Computed properties of SrTaB4 (P6/mmm)

SrTaB4 was modelled from CaNbB4 (P6/mmm; itself a constructed crystal) by replacing Ca by Sr, then replacing Nb by Ti, then replacing Ti by Ta.

How was it computed?
Structure relaxed by r2SCAN in the program VASP. Also run on that structure: RPA@r2SCAN (VASP). Relaxed separately: the machine-learned potential MACE-MPA-0 and SOGGA (VASP).

Computing times, on virtual CPUs of a shared Intel Xeon server
Method | k-points | One run
r2SCAN (VASP) | 14×14×5 | not given
r2SCAN (GPAW) | 14×14×5 | 73 s on 6 CPUs
SOGGA (VASP) | 14×14×5 | not given
TPSS (VASP) | 14×14×5 | not given
HSE06 (VASP) | 12×12×4 | not given
RPA@r2SCAN (VASP) | n/a | not given
MACE-MPA-0 | n/a | under 1 s on 1 CPU
One run is the wall time to compute the 6-atom cell from scratch, at fixed geometry with those k-points, plus any analysis of its bands, orbitals and charges, which differs between methods. HSE06 (VASP) takes its exact exchange from every second k-point along each axis. The RPA's time for a cell covers about twenty starts of its program, on the primitive cell and several k-meshes, which count as one run.

The RPA's numerical error is about 5 meV per atom in a crystal with a clear gap and 15 in one without, or at times three times that, so it doesn't resolve smaller differences. SOGGA is a GGA for solids, which keeps the gradient expansion to second order. The density of states is a broadened average over interpolated bands, and can be 20% or more from the value at the Fermi level itself.

Where are the atoms?
Hexagonal, P6/mmm (No. 191), with a = 3.126 Å, c = 7.875 Å
B 4h (1/3, 2/3, 0.290)
Sr 1a (0, 0, 0)
Ta 1b (0, 0, 1/2)

What does the calculation predict?
Property | r2SCAN | RPA@r2SCAN | MACE-MPA-0 | SOGGA
Formation energy (eV/atom) | −0.430 | −0.421 | −0.370 | −0.462
Volume per atom (Å³) | 11.11 | n/a | 10.70 | 10.85
Bulk modulus (GPa) | n/a | n/a | 183 | n/a
Density of states at E_F (states/eV per atom) | 0.25 | n/a | n/a | 0.27

It has no band gap in r2SCAN, and the states at the Fermi level are mainly Ta d and Sr d. It has none in HSE06 either.

What is known of its stability?
At 0 K, MACE-MPA-0 finds no imaginary vibration in a supercell of 24 atoms.